Relaxed structures: Mg2Nb2O7

One point defect at a time was put into Mg2Nb2O7: O vacancy (site 5 of 7); Nb vacancy (4-fold site). The perfect cell has 44 atoms. Its lattice was held, and the atoms relaxed.

A neutral O vacancy (site 5 of 7) in Mg2Nb2O7 (P-1), 44-atom cell, relaxed in HSE06:
43
Lattice="-4.3642 -5.274 -0.0755 6.1804 -5.366 0.4569 -2.3758 2.9048 9.7923" pbc="T T T"
O 1.905 -2.205 0.351
O -0.935 -0.712 0.745
O 0.089 -5.991 0.968
Mg 0.545 -4.036 1.022
Mg 1.281 -9.444 1.252
Nb -1.893 -2.15 1.35
Nb -1.004 -7.328 1.568
O -3.373 -3.728 2.115
O 1.934 -3.802 2.468
O -0.807 -3.223 2.479
O 0.113 -8.395 2.645
O -1.805 -6.189 2.879
O 3.368 -6.289 3.059
Nb -2.823 -4.765 3.554
Nb 2.429 -4.902 3.844
O 0.203 -0.616 4.149
Mg -0.337 -2.552 4.289
O 1.062 -5.951 4.435
Mg 0.511 -7.848 4.508
O -4.149 -3.439 4.924
O -1.669 -4.211 4.977
O 3.61 -4.235 5.224
O 1.104 -3.525 5.272
Mg -1.025 0.161 5.626
O -1.561 -1.736 5.669
Mg -0.142 -5.134 5.915
O -0.626 -7.056 5.998
Nb -2.943 -2.78 6.27
Nb 2.352 -2.861 6.571
O -3.842 -1.374 7.061
O 1.285 -1.434 7.196
O -0.772 0.575 7.55
O -2.578 -3.867 7.688
O 0.119 -4.696 7.905
O 2.716 -3.864 8.024
Nb 0.428 -0.428 8.576
Nb 1.323 -5.744 8.882
Mg -2.034 1.519 9.006
Mg -1.222 -3.722 9.102
O -0.544 -1.827 9.21
O 0.285 -7.077 9.501
O -3.25 -0.259 9.643
O -2.429 -5.524 9.803

A neutral O vacancy (site 5 of 7) in Mg2Nb2O7 (P-1), 44-atom cell, relaxed in PBEsol:
43
Lattice="-4.3167 -5.225 -0.1376 6.2018 -5.3849 0.4942 -2.2959 2.9483 9.7911" pbc="T T T"
O 1.92 -2.166 0.324
O -0.862 -0.749 0.755
O 0.199 -6.032 1.004
Mg 0.544 -4.074 0.992
Mg 1.296 -9.433 1.237
Nb -1.914 -2.154 1.323
Nb -1.01 -7.326 1.547
O -3.44 -3.572 2.053
O 1.818 -3.655 2.486
O -0.949 -3.291 2.545
O 0.013 -8.487 2.693
O -1.756 -6.084 2.787
O 3.385 -6.173 2.933
Nb -2.717 -4.61 3.474
Nb 2.524 -4.779 3.802
O 0.255 -0.561 4.095
Mg -0.223 -2.505 4.247
O 1.178 -5.888 4.395
Mg 0.648 -7.796 4.464
O -4.029 -3.351 4.853
O -1.597 -4.198 4.996
O 3.674 -4.247 5.284
O 1.205 -3.471 5.253
Mg -0.95 0.189 5.607
O -1.446 -1.721 5.664
Mg -0.036 -5.087 5.885
O -0.468 -7.023 5.996
Nb -2.82 -2.791 6.264
Nb 2.448 -2.886 6.605
O -3.671 -1.376 7.121
O 1.39 -1.445 7.231
O -0.639 0.666 7.514
O -2.414 -3.886 7.696
O 0.28 -4.6 7.847
O 2.836 -3.903 8.077
Nb 0.549 -0.365 8.57
Nb 1.472 -5.67 8.841
Mg -1.916 1.588 8.992
Mg -1.056 -3.681 9.117
O -0.474 -1.757 9.201
O 0.373 -6.977 9.456
O -3.177 -0.241 9.67
O -2.313 -5.488 9.808

A neutral O vacancy (site 5 of 7) in Mg2Nb2O7 (P-1), 44-atom cell, relaxed in r2SCAN:
43
Lattice="-4.3613 -5.2661 -0.0835 6.1748 -5.3559 0.4504 -2.3727 2.9136 9.8068" pbc="T T T"
O 1.891 -2.191 0.353
O -0.927 -0.715 0.75
O 0.1 -5.987 0.978
Mg 0.549 -4.038 1.009
Mg 1.282 -9.434 1.233
Nb -1.892 -2.162 1.357
Nb -1.008 -7.335 1.572
O -3.367 -3.727 2.085
O 1.943 -3.799 2.443
O -0.807 -3.262 2.487
O 0.115 -8.424 2.649
O -1.781 -6.207 2.919
O 3.396 -6.302 3.101
Nb -2.809 -4.753 3.546
Nb 2.44 -4.889 3.844
O 0.191 -0.612 4.127
Mg -0.34 -2.546 4.288
O 1.047 -5.937 4.409
Mg 0.503 -7.834 4.504
O -4.142 -3.429 4.909
O -1.665 -4.196 4.996
O 3.611 -4.218 5.246
O 1.109 -3.511 5.259
Mg -1.007 0.172 5.63
O -1.526 -1.726 5.697
Mg -0.129 -5.115 5.909
O -0.598 -7.036 6.022
Nb -2.941 -2.757 6.272
Nb 2.344 -2.836 6.579
O -3.849 -1.306 7.004
O 1.269 -1.378 7.155
O -0.798 0.615 7.554
O -2.612 -3.822 7.728
O 0.094 -4.656 7.889
O 2.678 -3.827 8.062
Nb 0.425 -0.396 8.574
Nb 1.319 -5.709 8.861
Mg -2.036 1.539 9.017
Mg -1.225 -3.704 9.117
O -0.547 -1.811 9.21
O 0.279 -7.055 9.491
O -3.248 -0.262 9.646
O -2.418 -5.51 9.801
